Relaxed structures: F-43m SiC(100) on P-3m1 SrMg2As2(10-11)

8 cells of SiC(100) on 2 of SrMg2As2(10-11), with [010] along [1-210]; the film is strained by +1.2% and −4.4% in the plane and +1.4% along its normal. The learned potential PET-MAD placed the film on the substrate, for up to three pairs of terminations. DFT then relaxed up to 6 Å on each side of the interface, with the rest of the substrate held and the rest of the film rigid, and the same atoms of each slab alone.

The interface (24 As, 72 C, 24 Mg, 72 Si and 12 Sr atoms), relaxed in r2SCAN+rVV10:
204
Lattice="4.402 0 0 0 16.6283 0 0 0 53.76" pbc="T T F"
Mg 2.199 4.292 7.013
Mg 4.4 12.606 7.013
As 4.401 5.594 7.425
As 2.2 13.909 7.425
Sr 2.199 7.932 7.692
Sr 4.4 16.247 7.692
As 2.199 1.861 7.924
As 4.4 10.175 7.924
Mg 4.401 3.101 8.763
Mg 2.2 11.416 8.763
Mg 4.401 6.01 10.07
Mg 2.2 14.324 10.07
As 2.199 7.33 10.818
As 4.4 15.645 10.818
Sr 2.199 1.328 11.091
Sr 4.4 9.642 11.091
As 4.401 3.625 11.361
As 2.2 11.939 11.361
Mg 2.201 4.927 12.082
Mg 0 13.241 12.082
Mg 2.201 7.78 13.47
Mg 0 16.094 13.47
As 2.201 0.765 14.229
As 0 9.079 14.229
Sr 0 3.07 14.47
Sr 2.201 11.384 14.47
As 2.201 5.376 14.71
As 0 13.69 14.71
Mg 0 6.675 15.47
Mg 2.201 14.989 15.47
Mg 2.201 1.213 16.858
Mg 0 9.528 16.858
As 0 2.513 17.617
As 2.201 10.827 17.617
Sr 2.201 4.818 17.858
Sr 0 13.132 17.858
As 0 7.124 18.098
As 2.201 15.438 18.098
Mg 0 0.109 18.858
Mg 2.201 8.423 18.858
Mg 0 2.961 20.246
Mg 2.201 11.276 20.246
As 4.377 12.594 20.958
As 2.239 4.272 21.052
Sr 2.16 14.927 21.213
Sr 0.072 6.626 21.259
As 4.326 0.522 21.474
As 2.259 8.863 21.472
Mg 2.115 1.769 22.161
Mg 0.05 10.098 22.151
Mg 0.059 13.075 23.478
Mg 2.317 4.79 23.634
As 0.287 6.173 24.49
As 2.095 14.3 24.451
As 1.694 2.399 24.649
As 0.456 10.803 24.604
Sr 3.793 0.058 25.322
Sr 2.91 8.508 25.371
Mg 3.31 12.405 26.14
Mg 3.564 3.914 26.243
Si 1.403 14.461 26.715
Si 1.026 6.207 26.761
Si 0.973 10.484 26.79
Si 1.357 2.047 26.877
C 2.26 7.179 27.548
C 0.137 13.515 27.523
C 0.137 1.042 27.619
C 0.055 9.247 27.592
C 2.261 11.354 27.608
C 2.351 15.633 27.585
C 0.105 5.088 27.713
C 2.36 3.122 27.783
Si 3.36 6.175 28.7
Si 1.181 8.244 28.676
Si 3.371 10.303 28.686
Si 1.201 12.449 28.694
Si 3.443 14.564 28.655
Si 1.232 16.607 28.709
Si 3.457 2.039 28.773
Si 1.22 4.12 28.817
C 2.335 0.984 29.845
C 0.079 7.227 29.805
C 2.292 9.277 29.804
C 0.081 11.396 29.781
C 2.331 13.484 29.772
C 0.118 15.564 29.807
C 0.12 3.076 29.893
C 2.316 5.167 29.876
Si 1.226 2.026 30.947
Si 1.195 6.207 30.929
Si 3.4 8.264 30.917
Si 1.197 10.347 30.897
Si 3.406 12.434 30.903
Si 1.218 14.512 30.902
Si 3.42 16.577 30.933
Si 3.413 4.121 30.956
C 0.114 0.989 32.036
C 2.313 3.074 32.044
C 0.112 5.163 32.041
C 2.304 7.238 32.031
C 0.103 9.313 32.016
C 2.303 11.389 32.007
C 0.112 13.47 32.01
C 2.311 15.538 32.025
Si 3.41 2.036 33.127
Si 1.209 4.115 33.127
Si 3.41 6.193 33.127
Si 1.209 8.272 33.127
Si 3.41 10.35 33.127
Si 1.209 12.429 33.127
Si 3.41 14.507 33.127
Si 1.209 16.586 33.127
C 2.31 0.997 34.23
C 0.108 3.075 34.23
C 2.31 5.154 34.23
C 0.108 7.232 34.23
C 2.31 9.311 34.23
C 0.108 11.39 34.23
C 2.31 13.468 34.23
C 0.108 15.547 34.23
Si 1.209 2.036 35.332
Si 3.41 4.115 35.332
Si 1.209 6.193 35.332
Si 3.41 8.272 35.332
Si 1.209 10.35 35.332
Si 3.41 12.429 35.332
Si 1.209 14.507 35.332
Si 3.41 16.586 35.332
C 0.108 0.997 36.434
C 2.31 3.075 36.434
C 0.108 5.154 36.434
C 2.31 7.232 36.434
C 0.108 9.311 36.434
C 2.31 11.39 36.434
C 0.108 13.468 36.434
C 2.31 15.547 36.434
Si 3.41 2.036 37.537
Si 1.209 4.115 37.537
Si 3.41 6.193 37.537
Si 1.209 8.272 37.537
Si 3.41 10.35 37.537
Si 1.209 12.429 37.537
Si 3.41 14.507 37.537
Si 1.209 16.586 37.537
C 2.31 0.997 38.639
C 0.108 3.075 38.639
C 2.31 5.154 38.639
C 0.108 7.232 38.639
C 2.31 9.311 38.639
C 0.108 11.39 38.639
C 2.31 13.468 38.639
C 0.108 15.547 38.639
Si 1.209 2.036 39.742
Si 3.41 4.115 39.742
Si 1.209 6.193 39.742
Si 3.41 8.272 39.742
Si 1.209 10.35 39.742
Si 3.41 12.429 39.742
Si 1.209 14.507 39.742
Si 3.41 16.586 39.742
C 0.118 0.987 40.841
C 2.298 3.086 40.841
C 0.118 5.144 40.841
C 2.298 7.243 40.841
C 0.118 9.301 40.841
C 2.298 11.4 40.841
C 0.118 13.458 40.841
C 2.298 15.558 40.841
Si 3.41 2.037 41.906
Si 3.41 6.194 41.906
Si 3.41 10.351 41.906
Si 3.41 14.508 41.906
Si 1.209 4.116 41.976
Si 1.209 8.273 41.976
Si 1.209 12.43 41.976
Si 1.209 16.587 41.976
C 2.363 1.052 43.049
C 0.055 3.023 43.047
C 2.363 5.209 43.049
C 0.055 7.18 43.047
C 2.363 9.366 43.049
C 0.055 11.337 43.047
C 2.363 13.524 43.049
C 0.055 15.494 43.047
Si 1.209 2.038 44.155
Si 3.41 4.116 44.18
Si 1.209 6.195 44.155
Si 3.41 8.273 44.18
Si 1.209 10.352 44.155
Si 3.41 12.431 44.18
Si 1.209 14.509 44.155
Si 3.41 16.588 44.18
C 0.58 0.547 45.127
C 1.839 3.528 45.126
C 0.58 4.704 45.127
C 1.839 7.685 45.126
C 0.58 8.861 45.127
C 1.839 11.842 45.126
C 0.58 13.018 45.127
C 1.839 16 45.126
Si 1.219 4.134 46.773
Si 1.219 8.291 46.773
Si 1.219 12.448 46.773
Si 1.219 16.605 46.773

The strained slab of F-43m SiC(100) alone (72 C and 72 Si atoms), relaxed in r2SCAN+rVV10:
144
Lattice="4.402 0 0 0 16.6283 0 0 0 34.56" pbc="T T F"
Si 1.203 2.037 6.926
Si 1.203 6.194 6.926
Si 1.203 10.351 6.927
Si 1.203 14.508 6.926
C 0.602 1.464 8.591
C 1.813 2.601 8.591
C 0.601 5.621 8.591
C 1.812 6.758 8.592
C 0.601 9.778 8.592
C 1.812 10.915 8.592
C 0.601 13.935 8.591
C 1.812 15.072 8.591
Si 3.408 2.032 9.533
Si 3.408 6.189 9.533
Si 3.407 10.347 9.533
Si 3.408 14.504 9.533
Si 1.207 4.111 9.553
Si 1.207 8.268 9.554
Si 1.207 12.425 9.554
Si 1.207 16.582 9.554
C 2.365 0.936 10.665
C 0.049 3.129 10.665
C 2.364 5.093 10.665
C 0.049 7.286 10.665
C 2.365 9.25 10.665
C 0.049 11.444 10.665
C 2.364 13.407 10.665
C 0.049 15.601 10.665
Si 1.207 2.032 11.732
Si 1.207 6.189 11.732
Si 1.207 10.347 11.732
Si 1.207 14.504 11.732
Si 3.408 4.111 11.811
Si 3.408 8.268 11.811
Si 3.408 12.425 11.811
Si 3.408 16.582 11.811
C 0.117 1.004 12.873
C 2.296 3.06 12.873
C 0.117 5.161 12.873
C 2.296 7.217 12.873
C 0.117 9.318 12.873
C 2.297 11.375 12.873
C 0.117 13.476 12.873
C 2.297 15.532 12.873
Si 3.408 2.032 13.976
Si 1.207 4.111 13.976
Si 3.408 6.189 13.976
Si 1.207 8.268 13.976
Si 3.408 10.346 13.976
Si 1.207 12.425 13.976
Si 3.408 14.503 13.976
Si 1.207 16.582 13.976
C 2.307 0.993 15.078
C 0.106 3.071 15.078
C 2.307 5.15 15.078
C 0.106 7.228 15.078
C 2.307 9.307 15.078
C 0.106 11.386 15.078
C 2.307 13.464 15.078
C 0.106 15.543 15.078
Si 1.207 2.032 16.18
Si 3.408 4.111 16.18
Si 1.207 6.189 16.18
Si 3.408 8.268 16.18
Si 1.207 10.346 16.18
Si 3.408 12.425 16.18
Si 1.207 14.503 16.18
Si 3.408 16.582 16.18
C 0.106 0.993 17.283
C 2.307 3.071 17.283
C 0.106 5.15 17.283
C 2.307 7.228 17.283
C 0.106 9.307 17.283
C 2.307 11.386 17.283
C 0.106 13.464 17.283
C 2.307 15.543 17.283
Si 3.408 2.032 18.385
Si 1.207 4.111 18.385
Si 3.408 6.189 18.385
Si 1.207 8.268 18.385
Si 3.408 10.346 18.385
Si 1.207 12.425 18.385
Si 3.408 14.503 18.385
Si 1.207 16.582 18.385
C 2.307 0.993 19.488
C 0.106 3.071 19.488
C 2.307 5.15 19.488
C 0.106 7.228 19.488
C 2.307 9.307 19.488
C 0.106 11.386 19.488
C 2.307 13.464 19.488
C 0.106 15.543 19.488
Si 1.207 2.032 20.59
Si 3.408 4.111 20.59
Si 1.207 6.189 20.59
Si 3.408 8.268 20.59
Si 1.207 10.346 20.59
Si 3.408 12.425 20.59
Si 1.207 14.503 20.59
Si 3.408 16.582 20.59
C 0.116 0.983 21.689
C 2.296 3.082 21.689
C 0.116 5.14 21.689
C 2.296 7.239 21.689
C 0.116 9.297 21.689
C 2.296 11.396 21.689
C 0.116 13.454 21.689
C 2.296 15.554 21.689
Si 3.408 2.033 22.755
Si 1.207 4.112 22.824
Si 3.408 6.19 22.755
Si 1.207 8.269 22.824
Si 3.408 10.347 22.755
Si 1.207 12.426 22.824
Si 3.408 14.504 22.755
Si 1.207 16.583 22.824
C 2.361 1.048 23.897
C 0.052 3.019 23.896
C 2.361 5.205 23.897
C 0.052 7.176 23.896
C 2.361 9.362 23.897
C 0.052 11.333 23.896
C 2.361 13.52 23.897
C 0.052 15.49 23.896
Si 1.206 2.034 25.004
Si 3.408 4.112 25.028
Si 1.206 6.191 25.004
Si 3.408 8.269 25.028
Si 1.206 10.348 25.004
Si 3.408 12.426 25.028
Si 1.206 14.505 25.004
Si 3.408 16.584 25.028
C 0.577 0.543 25.975
C 1.837 3.524 25.974
C 0.577 4.7 25.975
C 1.837 7.681 25.974
C 0.577 8.857 25.975
C 1.837 11.838 25.974
C 0.577 13.014 25.975
C 1.837 15.996 25.974
Si 1.217 4.13 27.622
Si 1.217 8.287 27.622
Si 1.217 12.444 27.622
Si 1.217 16.601 27.622

The interface (24 As, 72 C, 24 Mg, 72 Si and 12 Sr atoms), relaxed in r2SCAN+rVV10:
204
Lattice="4.402 0 0 0 16.6283 0 0 0 53.76" pbc="T T F"
Mg 2.199 4.292 7.242
Mg 4.4 12.606 7.242
As 4.401 5.594 7.655
As 2.2 13.909 7.655
Sr 2.199 7.932 7.921
Sr 4.4 16.247 7.921
As 2.199 1.861 8.154
As 4.4 10.175 8.154
Mg 4.401 3.101 8.993
Mg 2.2 11.416 8.993
Mg 4.401 6.01 10.3
Mg 2.2 14.324 10.3
As 2.199 7.33 11.048
As 4.4 15.645 11.048
Sr 2.199 1.328 11.321
Sr 4.4 9.642 11.321
As 4.401 3.625 11.59
As 2.2 11.939 11.59
Mg 2.201 4.927 12.312
Mg 0 13.241 12.312
Mg 2.201 7.78 13.7
Mg 0 16.094 13.7
As 2.201 0.765 14.459
As 0 9.079 14.459
Sr 0 3.07 14.7
Sr 2.201 11.384 14.7
As 2.201 5.376 14.94
As 0 13.69 14.94
Mg 0 6.675 15.7
Mg 2.201 14.989 15.7
Mg 2.201 1.213 17.087
Mg 0 9.528 17.087
As 0 2.513 17.847
As 2.201 10.827 17.847
Sr 2.201 4.818 18.087
Sr 0 13.132 18.087
As 0 7.124 18.328
As 2.201 15.438 18.328
Mg 0 0.109 19.087
Mg 2.201 8.423 19.087
Mg 0 2.961 20.475
Mg 2.201 11.276 20.475
As 2.23 4.256 21.238
As 4.366 12.568 21.307
Sr 0.065 6.594 21.461
Sr 2.14 14.862 21.547
As 4.32 0.533 21.679
As 2.288 8.837 21.678
Mg 2.102 1.782 22.394
Mg 0.107 10.112 22.384
Mg 2.188 4.826 23.788
Mg 0.048 13.121 24.017
As 0.161 6.151 24.669
As 2.125 14.492 24.77
Sr 4.362 0.136 24.92
As 2.087 2.445 24.933
Sr 2.244 8.308 24.915
As 0.073 10.551 24.946
Mg 4.234 3.783 25.545
Mg 2.308 11.911 25.718
C 1.051 6.312 26.521
C 1.189 1.802 26.616
C 1.204 14.175 26.597
C 1.125 10.423 26.698
Si 2.157 5.152 27.64
Si 2.341 0.807 27.735
Si 4.345 7.273 27.715
Si 0.128 15.375 27.726
Si 0.172 2.875 27.827
Si 2.22 9.254 27.783
Si 0.001 11.407 27.834
Si 2.311 13.345 27.866
C 1.185 4.045 28.841
C 3.298 6.133 28.792
C 3.393 1.903 28.861
C 1.11 8.208 28.866
C 3.317 10.295 28.891
C 3.413 14.416 28.897
C 1.194 16.456 28.854
C 1.15 12.365 28.954
Si 2.284 2.987 29.944
Si 0.034 5.087 29.915
Si 2.216 7.152 29.945
Si 0.094 0.875 29.966
Si 0.03 9.244 29.975
Si 2.236 11.306 30.017
Si 0.073 13.395 30.03
Si 2.286 15.449 29.979
C 3.366 4.035 31.049
C 1.135 6.107 31.049
C 1.176 1.95 31.053
C 3.337 8.18 31.062
C 1.138 10.259 31.093
C 3.355 12.347 31.102
C 1.178 14.434 31.1
C 3.376 16.497 31.08
Si 2.267 0.911 32.171
Si 0.063 2.991 32.161
Si 2.252 5.07 32.159
Si 0.048 7.149 32.166
Si 2.251 9.222 32.177
Si 0.053 11.305 32.189
Si 2.261 13.384 32.192
Si 0.064 15.463 32.186
C 3.358 1.951 33.277
C 1.157 4.03 33.277
C 3.358 6.108 33.277
C 1.157 8.187 33.277
C 3.358 10.265 33.277
C 1.157 12.344 33.277
C 3.358 14.422 33.277
C 1.157 16.501 33.277
Si 0.057 0.912 34.38
Si 2.258 2.99 34.38
Si 0.057 5.069 34.38
Si 2.258 7.147 34.38
Si 0.057 9.226 34.38
Si 2.258 11.304 34.38
Si 0.057 13.383 34.38
Si 2.258 15.462 34.38
C 1.157 1.951 35.482
C 3.358 4.03 35.482
C 1.157 6.108 35.482
C 3.358 8.187 35.482
C 1.157 10.265 35.482
C 3.358 12.344 35.482
C 1.157 14.422 35.482
C 3.358 16.501 35.482
Si 2.258 0.912 36.585
Si 0.057 2.99 36.585
Si 2.258 5.069 36.585
Si 0.057 7.147 36.585
Si 2.258 9.226 36.585
Si 0.057 11.304 36.585
Si 2.258 13.383 36.585
Si 0.057 15.462 36.585
C 3.358 1.951 37.687
C 1.157 4.03 37.687
C 3.358 6.108 37.687
C 1.157 8.187 37.687
C 3.358 10.265 37.687
C 1.157 12.344 37.687
C 3.358 14.422 37.687
C 1.157 16.501 37.687
Si 0.057 0.912 38.789
Si 2.258 2.99 38.789
Si 0.057 5.069 38.789
Si 2.258 7.147 38.789
Si 0.057 9.226 38.789
Si 2.258 11.304 38.789
Si 0.057 13.383 38.789
Si 2.258 15.462 38.789
C 1.157 1.951 39.892
C 3.358 4.03 39.892
C 1.157 6.108 39.892
C 3.358 8.187 39.892
C 1.157 10.265 39.892
C 3.358 12.344 39.892
C 1.157 14.422 39.892
C 3.358 16.501 39.892
Si 2.256 0.912 40.987
Si 0.058 2.99 40.987
Si 2.256 5.069 40.987
Si 0.058 7.147 40.987
Si 2.256 9.226 40.987
Si 0.058 11.304 40.987
Si 2.256 13.383 40.987
Si 0.058 15.461 40.987
C 3.358 1.951 42.092
C 1.157 4.03 42.093
C 3.358 6.108 42.092
C 1.157 8.187 42.093
C 3.358 10.265 42.092
C 1.157 12.344 42.093
C 3.358 14.422 42.092
C 1.157 16.501 42.093
Si 0.049 0.916 43.187
Si 2.264 2.986 43.184
Si 0.049 5.073 43.187
Si 2.264 7.143 43.184
Si 0.049 9.23 43.187
Si 2.264 11.3 43.184
Si 0.049 13.387 43.187
Si 2.264 15.457 43.184
C 1.158 1.952 44.279
C 3.356 4.027 44.318
C 1.158 6.109 44.279
C 3.356 8.184 44.318
C 1.158 10.266 44.279
C 3.356 12.341 44.318
C 1.158 14.424 44.279
C 3.356 16.498 44.318
Si 2.076 0.744 45.369
Si 0.229 3.147 45.376
Si 2.076 4.901 45.369
Si 0.229 7.304 45.376
Si 2.076 9.058 45.369
Si 0.229 11.461 45.376
Si 2.076 13.215 45.369
Si 0.229 15.618 45.376
C 1.135 4.049 46.536
C 1.135 8.206 46.536
C 1.135 12.363 46.536
C 1.135 16.52 46.536

The strained slab of F-43m SiC(100) alone (72 C and 72 Si atoms), relaxed in r2SCAN+rVV10:
144
Lattice="4.402 0 0 0 16.6283 0 0 0 33.6" pbc="T T F"
C 1.608 2.241 7.004
C 0.717 5.775 7.006
C 1.607 10.555 7.003
C 0.717 14.089 7.006
Si 2.345 0.854 7.909
Si 0.234 2.896 7.935
Si 2.095 5.122 7.936
Si 4.383 7.165 7.91
Si 2.345 9.168 7.909
Si 0.233 11.21 7.935
Si 2.095 13.435 7.936
Si 4.383 15.479 7.91
C 3.425 1.946 9.025
C 3.304 6.071 9.026
C 1.164 8.166 9.017
C 3.425 10.26 9.025
C 3.305 14.385 9.026
C 1.164 16.48 9.017
C 1.164 4.009 9.098
C 1.164 12.323 9.097
Si 0.101 0.889 10.133
Si 2.294 2.958 10.138
Si 0.034 5.059 10.138
Si 2.227 7.129 10.134
Si 0.101 9.204 10.133
Si 2.294 11.272 10.138
Si 0.034 13.373 10.139
Si 2.227 15.443 10.134
C 1.183 1.927 11.246
C 1.145 6.091 11.246
C 3.365 8.166 11.224
C 1.183 10.241 11.246
C 1.145 14.405 11.246
C 3.365 16.48 11.224
C 3.365 4.008 11.25
C 3.365 12.322 11.25
Si 2.272 0.887 12.342
Si 0.071 2.968 12.341
Si 2.257 5.05 12.341
Si 0.056 7.131 12.342
Si 2.272 9.201 12.342
Si 0.071 11.282 12.341
Si 2.257 13.364 12.341
Si 0.056 15.445 12.342
C 3.365 1.93 13.445
C 1.164 4.009 13.445
C 3.365 6.087 13.445
C 1.164 8.166 13.445
C 3.365 10.244 13.445
C 1.164 12.323 13.445
C 3.365 14.401 13.445
C 1.164 16.48 13.445
Si 0.064 0.891 14.548
Si 2.264 2.969 14.548
Si 0.064 5.048 14.548
Si 2.264 7.126 14.548
Si 0.064 9.205 14.548
Si 2.264 11.284 14.548
Si 0.064 13.362 14.548
Si 2.264 15.441 14.548
C 1.164 1.93 15.65
C 3.365 4.009 15.65
C 1.164 6.087 15.65
C 3.365 8.166 15.65
C 1.164 10.244 15.65
C 3.365 12.323 15.65
C 1.164 14.401 15.65
C 3.365 16.48 15.65
Si 2.264 0.891 16.753
Si 0.064 2.969 16.753
Si 2.264 5.048 16.753
Si 0.064 7.126 16.753
Si 2.264 9.205 16.753
Si 0.064 11.284 16.753
Si 2.264 13.362 16.753
Si 0.064 15.441 16.753
C 3.365 1.93 17.855
C 1.164 4.009 17.855
C 3.365 6.087 17.855
C 1.164 8.166 17.855
C 3.365 10.244 17.855
C 1.164 12.323 17.855
C 3.365 14.401 17.855
C 1.164 16.48 17.855
Si 0.064 0.891 18.958
Si 2.264 2.969 18.958
Si 0.064 5.048 18.958
Si 2.264 7.126 18.958
Si 0.064 9.205 18.958
Si 2.264 11.284 18.958
Si 0.064 13.362 18.958
Si 2.264 15.441 18.958
C 1.164 1.93 20.06
C 3.365 4.009 20.06
C 1.164 6.087 20.06
C 3.365 8.166 20.06
C 1.164 10.244 20.06
C 3.365 12.323 20.06
C 1.164 14.401 20.06
C 3.365 16.48 20.06
Si 2.263 0.891 21.155
Si 0.065 2.969 21.155
Si 2.263 5.048 21.155
Si 0.065 7.126 21.155
Si 2.263 9.205 21.155
Si 0.065 11.283 21.155
Si 2.263 13.362 21.155
Si 0.065 15.44 21.155
C 3.365 1.93 22.26
C 1.163 4.009 22.261
C 3.365 6.087 22.26
C 1.163 8.166 22.261
C 3.365 10.244 22.26
C 1.163 12.323 22.261
C 3.365 14.401 22.26
C 1.163 16.48 22.261
Si 0.056 0.895 23.355
Si 2.271 2.964 23.353
Si 0.056 5.052 23.355
Si 2.271 7.122 23.353
Si 0.056 9.209 23.355
Si 2.271 11.279 23.353
Si 0.056 13.366 23.355
Si 2.271 15.436 23.353
C 1.165 1.931 24.448
C 1.165 6.088 24.448
C 1.165 10.245 24.448
C 1.165 14.402 24.448
C 3.363 4.006 24.486
C 3.363 8.163 24.486
C 3.363 12.32 24.486
C 3.363 16.477 24.486
Si 2.083 0.723 25.537
Si 0.236 3.126 25.544
Si 2.083 4.88 25.537
Si 0.236 7.283 25.544
Si 2.083 9.037 25.537
Si 0.236 11.44 25.544
Si 2.083 13.194 25.537
Si 0.236 15.597 25.544
C 1.142 4.028 26.704
C 1.142 8.185 26.704
C 1.142 12.342 26.704
C 1.142 16.499 26.704
